Relaxed structures from a DFT study of these cases:
- HfI4 adsorbed on a full inhibitor layer of butanethiol (bound by BuSH → C4H9S* + ½ H2; 6.1 per nm²) on bare Cu(111)
- the reaction HfI4 → HfI3* + I* at a full inhibitor layer of butanethiol (bound by BuSH → C4H9S* + ½ H2; 6.1 per nm²) on bare Cu(111)
- the reaction [C4H9S]* + HfI4 → I* + [C4H9S]HfI3 at a full inhibitor layer of butanethiol (bound by BuSH → C4H9S* + ½ H2; 6.1 per nm²) on bare Cu(111)
- HfI4 adsorbed on a full inhibitor layer of butanethiol (bound by BuSH → C4H9S* + ½ H2; 6.1 per nm²), less one molecule per cell, on bare Cu(111)
- the reaction HfI4 → HfI3* + I* at a full inhibitor layer of butanethiol (bound by BuSH → C4H9S* + ½ H2; 6.1 per nm²), less one molecule per cell, on bare Cu(111)
- the reaction [C4H9S]* + HfI4 → I* + [C4H9S]HfI3 at a full inhibitor layer of butanethiol (bound by BuSH → C4H9S* + ½ H2; 6.1 per nm²), less one molecule per cell, on bare Cu(111)

They can include metastable forms and reference structures, such as a clean host or a free molecule. Learned potentials proposed many of the starting structures, and made any amorphous part.

A slab (C36Cu108H81HfI4S9), relaxed in r2SCAN+rVV10 with the first 54 atoms held:
239
Lattice="13.0813 0 0 -6.5407 11.3288 0 0 0 32.5" pbc="T T F"
Cu 2.907 0 6
Cu 7.267 0 6
Cu 11.628 0 6
Cu 0.727 1.259 6
Cu 5.087 1.259 6
Cu 9.448 1.259 6
Cu -1.454 2.518 6
Cu 2.907 2.518 6
Cu 7.267 2.518 6
Cu 0.727 3.776 6
Cu 5.087 3.776 6
Cu 9.448 3.776 6
Cu -1.454 5.035 6
Cu 2.907 5.035 6
Cu 7.267 5.035 6
Cu -3.634 6.294 6
Cu 0.727 6.294 6
Cu 5.087 6.294 6
Cu -1.454 7.553 6
Cu 2.907 7.553 6
Cu 7.267 7.553 6
Cu -3.634 8.811 6
Cu 0.727 8.811 6
Cu 5.087 8.811 6
Cu -5.814 10.07 6
Cu -1.453 10.07 6
Cu 2.907 10.07 6
Cu 1.454 0 8.056
Cu 5.814 0 8.056
Cu 10.174 0 8.056
Cu -0.727 1.259 8.056
Cu 3.634 1.259 8.056
Cu 7.994 1.259 8.056
Cu 1.454 2.518 8.056
Cu 5.814 2.518 8.056
Cu 10.174 2.518 8.056
Cu -0.727 3.776 8.056
Cu 3.634 3.776 8.056
Cu 7.994 3.776 8.056
Cu -2.907 5.035 8.056
Cu 1.454 5.035 8.056
Cu 5.814 5.035 8.056
Cu -0.727 6.294 8.056
Cu 3.634 6.294 8.056
Cu 7.994 6.294 8.056
Cu -2.907 7.553 8.056
Cu 1.454 7.553 8.056
Cu 5.814 7.553 8.056
Cu -5.087 8.811 8.056
Cu -0.727 8.811 8.056
Cu 3.634 8.811 8.056
Cu -2.907 10.07 8.056
Cu 1.454 10.07 8.056
Cu 5.814 10.07 8.056
Cu 8.724 0.005 10.111
Cu 2.185 1.233 10.105
Cu 6.51 1.24 10.115
Cu 10.873 1.271 10.144
Cu -0.03 2.488 10.055
Cu 4.351 2.506 10.097
Cu 8.709 2.487 10.095
Cu 2.152 3.745 10.101
Cu 10.889 3.747 10.112
Cu 6.526 3.759 10.086
Cu -0.049 5.008 10.118
Cu 4.361 5.031 10.106
Cu 8.692 5.016 10.128
Cu 2.173 6.313 10.09
Cu 6.537 6.293 10.126
Cu -0.012 7.548 10.081
Cu 4.366 7.55 10.107
Cu 8.725 7.501 10.102
Cu -2.191 8.755 10.121
Cu 2.18 8.813 10.118
Cu 6.546 8.795 10.109
Cu -4.355 10.05 10.089
Cu 0.024 10.06 10.115
Cu 4.375 10.096 10.104
Cu -2.177 11.296 10.065
Cu 6.542 11.302 10.106
Cu -2.179 6.256 10.16
Cu 0.8 1.241 12.089
Cu 7.224 2.51 12.109
Cu 2.887 2.608 12.149
Cu 0.663 3.742 12.124
Cu 5.069 3.697 12.132
Cu 9.372 3.697 12.082
Cu 2.86 5.04 12.065
Cu 0.695 6.244 12.076
Cu -3.616 8.749 12.124
Cu 5.161 8.88 12.115
Cu -1.451 10.019 12.071
Cu 2.938 10.139 12.109
Cu -3.589 11.235 12.118
Cu 11.671 0.117 12.17
Cu 5.05 1.207 12.156
Cu 9.448 1.255 12.23
Cu 7.205 5.012 12.191
Cu 9.436 6.251 12.198
Cu 5.071 6.358 12.171
Cu -1.444 7.491 12.228
Cu 2.9 7.509 12.159
Cu 7.308 7.508 12.165
Cu 0.768 8.8 12.166
Cu -5.776 10.121 12.162
Cu 0.684 11.297 12.173
Cu -1.495 4.925 12.256
S -0.681 2.305 13.369
S 3.403 1.287 13.885
S 5.563 4.976 13.927
S 3.803 8.708 13.862
S 9.977 4.967 14.047
S 7.68 8.849 13.982
S 8.021 0.989 14.079
S -0.116 7.96 14.061
H 1.825 6.524 14.404
Cu 9.241 2.854 14.467
H -3.3 9.878 14.619
H 0.315 5.659 14.707
C 0.846 6.598 14.886
H 1.814 10.086 14.873
H 1.046 2.778 14.973
H -3.308 8.145 14.971
C -3.895 9.062 15.036
H 5.279 2.191 15.12
C 0.003 2.466 15.066
H 5.48 7.536 15.118
H -1.732 6.505 15.231
C 4.527 1.431 15.347
H 5.026 0.467 15.431
H 7.365 4.217 15.35
C 6.634 5.027 15.436
H 7.175 5.978 15.396
C 4.499 7.927 15.385
C 1.803 11.043 15.393
H -0.575 3.277 15.513
H 0.537 0.446 15.551
C -2.27 5.621 15.577
H 3.831 7.088 15.592
H 11.923 0.837 15.832
H 2.803 11.273 15.758
C -0.138 1.226 15.921
H -1.556 4.852 15.873
H -0.109 10.498 16.19
C 0.992 6.873 16.369
H 5.39 9.589 16.419
H 3.267 2.765 16.452
H -3.749 6.855 16.547
H 1.666 7.724 16.509
C -4.318 9.381 16.457
H -4.89 10.313 16.453
C 0.783 11.043 16.519
H 2.853 1.07 16.619
C 3.7 1.763 16.574
C 4.575 8.875 16.569
H 3.656 9.458 16.645
H 5.315 3.909 16.699
C 5.801 4.887 16.697
H 4.998 5.626 16.691
C -3.202 5.927 16.728
H 7.026 0.736 16.769
H 9.141 5.134 16.822
H 2.516 5.395 16.77
H 0.025 7.176 16.785
H 8.08 8.606 16.831
H 0.875 4.795 16.926
I 9.669 2.474 16.993
H -2.434 10.264 16.975
C 1.515 5.661 17.136
C 0.14 1.575 17.382
H -2.566 8.578 17.406
C -3.122 9.519 17.389
H 1.188 1.858 17.502
H 1.818 9.423 17.494
H -0.45 2.46 17.644
H 5.407 2.244 17.827
H 4.031 7.252 17.84
H 5.747 7.574 17.821
C 4.768 8.062 17.85
C 1.358 10.375 17.769
C 4.468 1.683 17.892
H 7.182 6.018 17.883
H 7.431 4.29 17.969
C 6.653 5.061 17.951
C -2.417 6.005 18.038
H -1.7 6.832 17.999
H 4.756 0.646 18.076
H -1.827 5.088 18.138
H 6.787 10.841 18.053
H 2.163 11.009 18.157
H 11.767 0.297 18.315
C -0.232 0.453 18.333
H -0.465 9.448 18.483
C 1.544 5.915 18.636
C -3.532 9.915 18.8
H -4.018 10.892 18.802
H 3.372 3.252 18.91
H 2.16 6.783 18.887
C 0.322 10.112 18.851
H 0.533 6.111 19.004
C 3.636 2.201 19.059
H 2.705 1.639 19.159
C 5.856 5.01 19.248
H 1.939 5.055 19.183
H 4.998 5.686 19.222
H -3.992 7.008 19.15
C 4.624 8.834 19.153
H -4.246 9.201 19.218
H 3.682 9.387 19.189
H -0.149 11.039 19.186
C -3.316 6.155 19.256
H 5.43 9.552 19.293
H 0.051 0.677 19.365
H 5.481 4.005 19.439
H 9.154 5.26 19.39
H -2.675 9.964 19.474
H 0.776 9.641 19.726
H 4.175 2.12 20.006
H 4.642 8.151 20.006
H 6.479 5.292 20.099
H -2.731 6.298 20.167
S -1.28 3.344 20.433
H 1.029 2.852 20.711
I 8.025 2.108 20.847
H 0.593 5.364 21.121
C 0.292 3.262 21.407
H 2.803 4.257 21.614
C 0.707 4.629 21.922
Hf 10.45 2.161 21.951
H 2.545 6.721 21.962
H 0.203 2.542 22.229
I 4.9 11.018 22.307
C 2.153 4.639 22.411
H 0.031 4.937 22.725
C 2.607 6.036 22.812
H 3.639 6.035 23.165
H 2.263 3.949 23.254
H 1.98 6.44 23.609
I 10.467 3.489 24.285

A slab (C32Cu108H72IS8), relaxed in r2SCAN+rVV10 with the first 54 atoms held:
221
Lattice="13.0813 0 0 -6.5407 11.3288 0 0 0 32.5" pbc="T T F"
Cu 2.907 0 6
Cu 7.267 0 6
Cu 11.628 0 6
Cu 0.727 1.259 6
Cu 5.087 1.259 6
Cu 9.448 1.259 6
Cu -1.454 2.518 6
Cu 2.907 2.518 6
Cu 7.267 2.518 6
Cu 0.727 3.776 6
Cu 5.087 3.776 6
Cu 9.448 3.776 6
Cu -1.454 5.035 6
Cu 2.907 5.035 6
Cu 7.267 5.035 6
Cu -3.634 6.294 6
Cu 0.727 6.294 6
Cu 5.087 6.294 6
Cu -1.454 7.553 6
Cu 2.907 7.553 6
Cu 7.267 7.553 6
Cu -3.634 8.811 6
Cu 0.727 8.811 6
Cu 5.087 8.811 6
Cu -5.814 10.07 6
Cu -1.453 10.07 6
Cu 2.907 10.07 6
Cu 1.454 0 8.056
Cu 5.814 0 8.056
Cu 10.174 0 8.056
Cu -0.727 1.259 8.056
Cu 3.634 1.259 8.056
Cu 7.994 1.259 8.056
Cu 1.454 2.518 8.056
Cu 5.814 2.518 8.056
Cu 10.174 2.518 8.056
Cu -0.727 3.776 8.056
Cu 3.634 3.776 8.056
Cu 7.994 3.776 8.056
Cu -2.907 5.035 8.056
Cu 1.454 5.035 8.056
Cu 5.814 5.035 8.056
Cu -0.727 6.294 8.056
Cu 3.634 6.294 8.056
Cu 7.994 6.294 8.056
Cu -2.907 7.553 8.056
Cu 1.454 7.553 8.056
Cu 5.814 7.553 8.056
Cu -5.087 8.811 8.056
Cu -0.727 8.811 8.056
Cu 3.634 8.811 8.056
Cu -2.907 10.07 8.056
Cu 1.454 10.07 8.056
Cu 5.814 10.07 8.056
Cu 8.727 0.009 10.111
Cu 2.187 1.238 10.104
Cu 6.51 1.244 10.111
Cu 10.876 1.275 10.145
Cu -0.028 2.493 10.055
Cu 4.353 2.512 10.098
Cu 8.711 2.491 10.093
Cu 2.153 3.752 10.1
Cu 6.526 3.764 10.085
Cu 10.892 3.751 10.113
Cu -0.046 5.015 10.122
Cu 4.362 5.036 10.108
Cu 8.693 5.019 10.128
Cu 2.172 6.319 10.095
Cu 6.538 6.298 10.127
Cu 8.725 7.504 10.102
Cu -0.01 7.552 10.081
Cu 4.368 7.555 10.109
Cu -2.189 8.757 10.121
Cu 2.186 8.818 10.116
Cu 6.548 8.8 10.111
Cu -4.353 10.053 10.088
Cu 0.025 10.063 10.114
Cu 4.378 10.102 10.106
Cu -2.176 11.3 10.064
Cu 6.545 11.306 10.106
Cu -2.179 6.258 10.157
Cu 0.803 1.246 12.089
Cu 7.225 2.512 12.103
Cu 2.889 2.617 12.144
Cu 0.664 3.749 12.125
Cu 5.074 3.7 12.135
Cu 9.373 3.7 12.082
Cu 2.86 5.047 12.067
Cu 0.691 6.254 12.091
Cu -3.614 8.751 12.126
Cu 5.165 8.886 12.12
Cu -1.447 10.016 12.071
Cu 2.942 10.142 12.111
Cu -3.585 11.233 12.116
Cu 11.674 0.122 12.171
Cu 5.051 1.208 12.153
Cu 9.45 1.258 12.227
Cu 7.201 5.015 12.189
Cu 9.434 6.252 12.197
Cu 5.075 6.367 12.174
Cu -1.449 7.489 12.222
Cu 2.904 7.516 12.165
Cu 7.31 7.511 12.168
Cu 0.775 8.806 12.161
Cu -5.773 10.125 12.162
Cu 0.685 11.3 12.166
Cu -1.497 4.925 12.257
S -0.67 2.31 13.375
S 3.394 1.292 13.873
S 5.531 4.983 13.93
S 3.811 8.712 13.873
S 9.98 4.971 14.049
S -0.073 7.898 14.041
S 7.698 8.852 13.982
S 8.017 1.002 14.065
H 1.871 6.479 14.446
Cu 9.24 2.861 14.466
H -3.293 9.888 14.638
H 0.36 5.619 14.762
C 0.888 6.563 14.918
H 1.763 10.09 14.851
H 1.071 2.768 14.969
H -3.287 8.15 14.972
C -3.882 9.062 15.046
H 5.267 2.191 15.113
C 0.025 2.469 15.068
H 5.501 7.572 15.142
H -1.704 6.491 15.228
C 4.513 1.434 15.338
H 7.36 4.225 15.32
H 5.008 0.468 15.425
C 6.633 5.036 15.416
H 7.175 5.985 15.366
C 4.507 7.937 15.401
C 1.788 11.047 15.371
H -0.54 3.29 15.513
H 0.549 0.452 15.576
C -2.246 5.609 15.574
H 3.858 7.08 15.594
H 2.802 11.247 15.717
H 11.933 0.849 15.832
C -0.129 1.237 15.931
H -1.536 4.833 15.857
H -0.12 10.547 16.214
H 3.257 2.775 16.438
C 1.016 6.892 16.393
H 5.326 9.63 16.444
H 1.697 7.742 16.507
C -4.311 9.363 16.469
H -4.9 10.284 16.473
C 0.789 11.082 16.515
H 2.835 1.082 16.609
C 3.685 1.771 16.562
H -3.705 6.85 16.567
C 4.544 8.879 16.591
H 7.054 0.784 16.75
H 5.34 3.919 16.707
C 5.823 4.899 16.692
H 5.018 5.637 16.701
C -3.165 5.915 16.736
H 3.6 9.419 16.671
H 9.172 5.128 16.828
H 0.047 7.224 16.782
H 8.102 8.573 16.837
H 2.516 5.415 16.871
I 9.666 2.462 16.988
H 0.868 4.843 17.042
H -2.441 10.271 16.991
C 1.517 5.71 17.219
C 0.129 1.597 17.393
H -2.547 8.584 17.424
C -3.118 9.516 17.404
H 1.176 1.878 17.527
H 1.706 9.419 17.531
H -0.462 2.486 17.634
H 5.402 2.239 17.8
H 5.775 7.626 17.838
C 1.37 10.431 17.769
C 4.457 1.69 17.877
H 7.492 4.322 17.916
C 6.7 5.077 17.928
H 7.206 6.046 17.859
H 4.074 7.232 17.862
C 4.776 8.073 17.87
C -2.369 5.979 18.04
H -1.644 6.799 17.998
H 4.736 0.652 18.065
H -1.787 5.055 18.13
H 6.786 10.877 18.105
H 2.258 10.997 18.067
H 11.743 0.306 18.282
C -0.263 0.484 18.347
H -0.508 9.797 18.639
C 1.546 6.032 18.708
C -3.54 9.91 18.812
H -4.03 10.884 18.811
H 3.389 3.28 18.89
H 2.162 6.912 18.912
C 0.384 10.36 18.924
C 3.64 2.227 19.045
H 0.539 6.244 19.075
H 6.609 0.03 19.236
H 2.702 1.681 19.158
C 5.938 4.99 19.242
H -3.916 7 19.174
C 4.598 8.838 19.174
H -4.253 9.191 19.223
H 3.629 9.341 19.207
H 1.946 5.201 19.293
H 5.07 5.653 19.252
C -3.257 6.133 19.266
H 5.368 9.595 19.31
H -0.026 0.734 19.384
H 5.581 3.976 19.422
H 9.197 5.249 19.393
H -2.69 9.963 19.494
H 0.827 9.866 19.791
H 4.185 2.146 19.987
H 4.65 8.155 20.025
H 6.579 5.266 20.082
H -2.663 6.26 20.173

A molecule (C4H9HfI3S), relaxed in r2SCAN+rVV10:
18
C4H9HfI3S
C 0.346 2.918 0.664
C 0.708 1.446 0.796
C 0.19 0.622 -0.375
C 0.571 -0.847 -0.302
S -0.179 -1.704 1.154
H 0.767 3.348 -0.247
H -0.737 3.051 0.622
H 0.719 3.497 1.509
H 0.298 1.045 1.727
H 1.796 1.334 0.863
H -0.898 0.709 -0.445
H 0.598 1.022 -1.312
H 1.649 -0.996 -0.225
H 0.275 -1.343 -1.245
Hf -1.22 -3.117 -0.414
I -2.837 -1.701 -2.035
I 0.625 -4.494 -1.804
I -2.671 -4.79 1.068

A slab (C32Cu108H72HfI4S8), relaxed in r2SCAN+rVV10 with the first 54 atoms held:
225
Lattice="13.0813 0 0 -6.5407 11.3288 0 0 0 32.5" pbc="T T F"
Cu 2.907 0 6
Cu 7.267 0 6
Cu 11.628 0 6
Cu 0.727 1.259 6
Cu 5.087 1.259 6
Cu 9.448 1.259 6
Cu -1.454 2.518 6
Cu 2.907 2.518 6
Cu 7.267 2.518 6
Cu 0.727 3.776 6
Cu 5.087 3.776 6
Cu 9.448 3.776 6
Cu -1.454 5.035 6
Cu 2.907 5.035 6
Cu 7.267 5.035 6
Cu -3.634 6.294 6
Cu 0.727 6.294 6
Cu 5.087 6.294 6
Cu -1.454 7.553 6
Cu 2.907 7.553 6
Cu 7.267 7.553 6
Cu -3.634 8.811 6
Cu 0.727 8.811 6
Cu 5.087 8.811 6
Cu -5.814 10.07 6
Cu -1.453 10.07 6
Cu 2.907 10.07 6
Cu 1.454 0 8.056
Cu 5.814 0 8.056
Cu 10.174 0 8.056
Cu -0.727 1.259 8.056
Cu 3.634 1.259 8.056
Cu 7.994 1.259 8.056
Cu 1.454 2.518 8.056
Cu 5.814 2.518 8.056
Cu 10.174 2.518 8.056
Cu -0.727 3.776 8.056
Cu 3.634 3.776 8.056
Cu 7.994 3.776 8.056
Cu -2.907 5.035 8.056
Cu 1.454 5.035 8.056
Cu 5.814 5.035 8.056
Cu -0.727 6.294 8.056
Cu 3.634 6.294 8.056
Cu 7.994 6.294 8.056
Cu -2.907 7.553 8.056
Cu 1.454 7.553 8.056
Cu 5.814 7.553 8.056
Cu -5.087 8.811 8.056
Cu -0.727 8.811 8.056
Cu 3.634 8.811 8.056
Cu -2.907 10.07 8.056
Cu 1.454 10.07 8.056
Cu 5.814 10.07 8.056
Cu 2.172 1.248 10.136
Cu 6.532 1.244 10.13
Cu 10.889 1.244 10.136
Cu -0.007 2.503 10.072
Cu 4.359 2.524 10.111
Cu 8.72 2.521 10.101
Cu 2.186 3.749 10.09
Cu 6.525 3.745 10.102
Cu 10.895 3.747 10.095
Cu -0.033 5.024 10.08
Cu 4.358 5.025 10.098
Cu 8.722 5.024 10.102
Cu -2.188 6.301 10.092
Cu 2.186 6.302 10.09
Cu 6.523 6.303 10.101
Cu -0.007 7.545 10.073
Cu 4.359 7.525 10.116
Cu 8.72 7.527 10.102
Cu -2.192 8.804 10.136
Cu 2.172 8.802 10.138
Cu 6.53 8.805 10.132
Cu -4.359 10.063 10.091
Cu 0.004 10.063 10.099
Cu 4.365 10.066 10.094
Cu -2.175 11.314 10.09
Cu 2.184 11.314 10.092
Cu 6.546 11.312 10.1
Cu 5.093 1.277 12.136
Cu 9.457 1.265 12.145
Cu -1.43 2.565 12.146
Cu 0.726 3.801 12.083
Cu -1.445 5.025 12.112
Cu 2.863 5.027 12.093
Cu 7.281 5.025 12.059
Cu 0.727 6.25 12.083
Cu -1.433 7.483 12.142
Cu -3.627 8.788 12.148
Cu 5.09 8.775 12.146
Cu -5.804 10.116 12.139
Cu -1.441 10.115 12.145
Cu 2.915 10.114 12.131
Cu -3.626 11.265 12.126
Cu 0.738 11.262 12.135
Cu 5.099 11.263 12.148
Cu 0.729 1.286 12.152
Cu 2.877 2.598 12.182
Cu 7.271 2.579 12.154
Cu 5.09 3.778 12.198
Cu 9.471 3.751 12.174
Cu -3.611 6.3 12.174
Cu 5.089 6.273 12.201
Cu 2.876 7.455 12.186
Cu 7.268 7.47 12.152
Cu 0.728 8.766 12.154
S 3.568 1.241 13.873
S 7.924 1.262 13.893
S 12.279 1.252 13.916
S -0.814 8.793 13.911
S 3.562 8.809 13.885
S 7.916 8.78 13.895
S 10.045 5.027 14.014
S 5.004 5.024 14.102
H 7.188 4.139 14.68
H 7.186 5.911 14.679
H -0.905 4.139 14.763
H -0.902 5.917 14.752
C -1.479 5.031 15.031
C 6.624 5.025 14.989
H 1.051 0.463 15.241
H 5.444 0.571 15.22
H 5.426 9.481 15.25
H 1.033 9.583 15.242
H 9.794 0.601 15.257
C 4.687 1.349 15.341
H 0.919 2.226 15.295
H 5.173 2.326 15.273
H 9.548 2.358 15.279
H -3.554 7.695 15.303
H 5.151 7.726 15.307
H 0.892 7.821 15.312
H -3.307 9.452 15.269
C 0.352 1.293 15.367
C 9.046 1.389 15.362
C -4.057 8.665 15.375
C 4.666 8.705 15.368
C 0.329 8.756 15.369
C -1.831 5.041 16.505
C 6.413 5.026 16.489
H 3.379 0.22 16.613
C 3.896 1.188 16.624
C 8.25 1.257 16.645
C 3.864 8.872 16.645
H -1.054 9.807 16.621
H 3.352 9.843 16.627
H 7.735 0.289 16.653
H 12.082 0.253 16.666
C -0.434 1.193 16.66
H 3.115 1.955 16.672
H 7.464 2.021 16.675
H 11.903 1.997 16.702
H 10.631 4.167 16.739
H -2.448 5.92 16.727
H 7.43 8.048 16.682
H -1.202 8.062 16.71
H 3.08 8.109 16.687
C -4.861 8.807 16.653
C -0.471 8.878 16.651
H -5.37 9.779 16.655
H 5.818 4.151 16.78
H 5.821 5.903 16.779
H 8.316 4.144 16.94
H 8.33 5.887 16.915
H 0.019 4.17 17.174
C 7.738 5.025 17.238
H 0.019 5.92 17.168
C -0.6 5.045 17.401
H 1.236 0.487 17.822
H 5.605 0.566 17.777
H 9.94 0.638 17.825
H -3.164 9.41 17.831
H 5.564 9.491 17.818
H 1.178 9.65 17.796
C 0.463 1.26 17.894
C 4.779 1.279 17.864
C 9.132 1.376 17.886
H 0.999 2.216 17.902
H 5.243 2.272 17.905
H 9.622 2.357 17.889
H -3.514 7.698 17.917
H 5.195 7.784 17.942
C -3.986 8.689 17.899
C 4.735 8.779 17.896
C 0.409 8.876 17.897
H 0.951 7.925 17.965
I 3.122 5.022 18.559
C 7.554 5.053 18.747
C -0.981 5.05 18.874
C 4.005 1.024 19.149
H -1.587 4.174 19.123
H 6.972 4.192 19.089
H -1.572 5.937 19.121
H 7.01 5.949 19.055
H -0.954 10.042 19.116
H 3.562 0.024 19.152
H 12.269 0.123 19.234
H 7.884 0.2 19.218
C -0.313 1.095 19.193
C 8.355 1.186 19.182
C -4.761 8.912 19.191
C 3.952 9.04 19.176
C -0.389 9.109 19.172
H -5.2 9.913 19.219
H 3.525 10.047 19.181
H 3.19 1.743 19.262
H 7.562 1.931 19.276
H 11.999 1.864 19.291
H 8.511 5.042 19.276
H 7.504 8.193 19.29
H -1.103 8.299 19.345
H 3.121 8.336 19.277
H -0.103 5.045 19.523
H 4.647 1.107 20.028
H 0.265 9.168 20.044
H 0.346 1.17 20.062
H 9.006 1.277 20.054
H -4.115 8.808 20.066
H 4.586 8.942 20.061
Hf 3.161 5.255 21.222
I 5.582 6.04 22.015
I 1.349 7.021 22.053
I 2.564 2.905 22.328

A slab (C32Cu108H72S8), relaxed in r2SCAN+rVV10 with the first 54 atoms held:
220
Lattice="13.0813 0 0 -6.5407 11.3288 0 0 0 27.5" pbc="T T F"
Cu 2.907 0 6
Cu 7.267 0 6
Cu 11.628 0 6
Cu 0.727 1.259 6
Cu 5.087 1.259 6
Cu 9.448 1.259 6
Cu -1.454 2.518 6
Cu 2.907 2.518 6
Cu 7.267 2.518 6
Cu 0.727 3.776 6
Cu 5.087 3.776 6
Cu 9.448 3.776 6
Cu -1.454 5.035 6
Cu 2.907 5.035 6
Cu 7.267 5.035 6
Cu -3.634 6.294 6
Cu 0.727 6.294 6
Cu 5.087 6.294 6
Cu -1.454 7.553 6
Cu 2.907 7.553 6
Cu 7.267 7.553 6
Cu -3.634 8.811 6
Cu 0.727 8.811 6
Cu 5.087 8.811 6
Cu -5.814 10.07 6
Cu -1.453 10.07 6
Cu 2.907 10.07 6
Cu 1.454 0 8.055
Cu 5.814 0 8.055
Cu 10.174 0 8.055
Cu -0.727 1.259 8.055
Cu 3.634 1.259 8.055
Cu 7.994 1.259 8.055
Cu 1.454 2.518 8.055
Cu 5.814 2.518 8.055
Cu 10.174 2.518 8.055
Cu -0.727 3.776 8.055
Cu 3.634 3.776 8.055
Cu 7.994 3.776 8.055
Cu -2.907 5.035 8.055
Cu 1.454 5.035 8.055
Cu 5.814 5.035 8.055
Cu -0.727 6.294 8.055
Cu 3.634 6.294 8.055
Cu 7.994 6.294 8.055
Cu -2.907 7.553 8.055
Cu 1.454 7.553 8.055
Cu 5.814 7.553 8.055
Cu -5.087 8.811 8.055
Cu -0.727 8.811 8.055
Cu 3.634 8.811 8.055
Cu -2.907 10.07 8.055
Cu 1.454 10.07 8.055
Cu 5.814 10.07 8.055
Cu 2.17 1.246 10.14
Cu 6.53 1.245 10.134
Cu 10.887 1.243 10.136
Cu -0.009 2.501 10.073
Cu 4.358 2.523 10.114
Cu 8.719 2.526 10.107
Cu 2.184 3.747 10.094
Cu 6.523 3.745 10.106
Cu 10.888 3.746 10.1
Cu -0.029 5.024 10.074
Cu 4.355 5.024 10.1
Cu 8.718 5.024 10.107
Cu -2.195 6.303 10.099
Cu 2.184 6.3 10.092
Cu 6.521 6.302 10.104
Cu -0.008 7.545 10.075
Cu 4.358 7.524 10.115
Cu 8.72 7.521 10.108
Cu -2.192 8.805 10.135
Cu 2.171 8.803 10.138
Cu 6.53 8.805 10.135
Cu -4.36 10.062 10.093
Cu 0.004 10.064 10.102
Cu 4.364 10.065 10.094
Cu -2.176 11.313 10.094
Cu 2.183 11.316 10.094
Cu 6.545 11.312 10.103
Cu 5.088 1.276 12.144
Cu 9.454 1.274 12.146
Cu -1.437 2.57 12.147
Cu 0.723 3.8 12.086
Cu -1.437 5.026 12.09
Cu 2.86 5.026 12.1
Cu 7.273 5.026 12.067
Cu 0.725 6.25 12.086
Cu -1.435 7.481 12.148
Cu -3.626 8.781 12.146
Cu 5.085 8.776 12.145
Cu -5.808 10.117 12.143
Cu -1.443 10.114 12.147
Cu 2.912 10.119 12.133
Cu -3.628 11.261 12.133
Cu 0.735 11.263 12.141
Cu 5.094 11.264 12.147
Cu 0.725 1.287 12.158
Cu 2.875 2.597 12.186
Cu 7.268 2.584 12.16
Cu 5.088 3.778 12.204
Cu 9.472 3.767 12.203
Cu -3.608 6.286 12.206
Cu 5.089 6.274 12.205
Cu 2.874 7.453 12.182
Cu 7.266 7.467 12.156
Cu 0.726 8.766 12.156
S 3.553 1.235 13.884
S 7.915 1.25 13.892
S 12.267 1.249 13.916
S -0.813 8.797 13.917
S 3.539 8.81 13.884
S 7.915 8.795 13.889
S 4.938 5.027 14.104
S 9.859 5.026 14.09
H -1.031 4.145 14.641
H -1.04 5.92 14.652
H 7.082 4.138 14.812
H 7.082 5.907 14.819
C -1.592 5.028 14.964
C 6.5 5.022 15.092
H 9.748 0.463 15.238
H 5.264 2.229 15.234
H 5.266 7.81 15.215
H -3.336 9.577 15.241
H 1.017 0.428 15.25
H 5.363 0.457 15.257
C 4.684 1.309 15.344
H 0.917 2.192 15.304
H 9.595 2.23 15.29
H -3.485 7.808 15.284
H 0.913 7.835 15.299
C 4.68 8.725 15.337
H 1.019 9.598 15.258
H 5.352 9.582 15.257
C 0.333 1.271 15.372
C 9.042 1.289 15.357
C -4.04 8.749 15.355
C 0.331 8.757 15.374
C -1.778 5.017 16.47
H 7.673 0.245 16.641
H 3.248 0.393 16.647
C 8.242 1.183 16.64
C 3.887 1.284 16.633
C 6.181 5.016 16.575
H 3.227 7.854 16.65
C 3.886 8.73 16.628
C -4.842 8.845 16.638
H 3.234 9.611 16.649
H -5.414 9.781 16.643
H 12.027 0.257 16.652
C -0.468 1.184 16.658
H 7.5 1.988 16.676
H 11.885 2.002 16.692
H 3.215 2.149 16.661
H -1.195 8.02 16.693
H 7.499 8.038 16.667
C -0.469 8.84 16.66
H -1.057 9.765 16.656
H -2.364 4.138 16.767
H 5.566 4.139 16.814
H -2.363 5.893 16.779
H 5.564 5.889 16.82
H 0.145 4.138 16.852
H 0.148 5.886 16.86
H 8.055 4.144 17.178
C -0.429 5.012 17.182
H 8.052 5.888 17.186
C 7.441 5.014 17.437
H 5.48 0.441 17.809
H 1.179 0.453 17.838
H 9.883 0.451 17.827
H -3.205 9.574 17.83
H 1.176 9.577 17.838
H 5.466 9.589 17.807
C 0.409 1.229 17.906
C 9.13 1.246 17.879
C 4.783 1.285 17.868
H 0.948 2.182 17.937
H 5.408 2.185 17.862
H 9.689 2.19 17.872
H -3.395 7.835 17.867
H 0.955 7.846 17.933
H 5.42 7.844 17.852
C 4.783 8.734 17.863
C -3.956 8.777 17.878
C 0.41 8.796 17.906
C -0.564 5.005 18.697
C 7.122 5.007 18.925
H -1.115 4.124 19.036
H -1.111 5.886 19.044
H 12.191 0.074 19.208
H 7.79 0.186 19.219
H 3.389 0.308 19.216
C -0.391 1.046 19.189
C 8.342 1.128 19.177
C 3.998 1.215 19.17
H 6.535 4.125 19.197
H 0.41 5 19.191
H 6.532 5.885 19.204
C 3.996 8.785 19.165
C -4.747 8.887 19.175
C -0.388 8.972 19.192
H 3.371 9.681 19.213
H -5.303 9.827 19.218
H -0.893 9.941 19.213
H 11.915 1.81 19.282
H 7.615 1.939 19.267
H 3.322 2.069 19.267
H 3.335 7.919 19.259
H 7.612 8.073 19.262
H -1.159 8.203 19.284
H 8.029 5.006 19.535
H 4.663 1.215 20.037
H 8.999 1.17 20.048
H -4.09 8.847 20.047
H 4.66 8.795 20.032
H 0.249 1.109 20.072
H 0.254 8.909 20.073
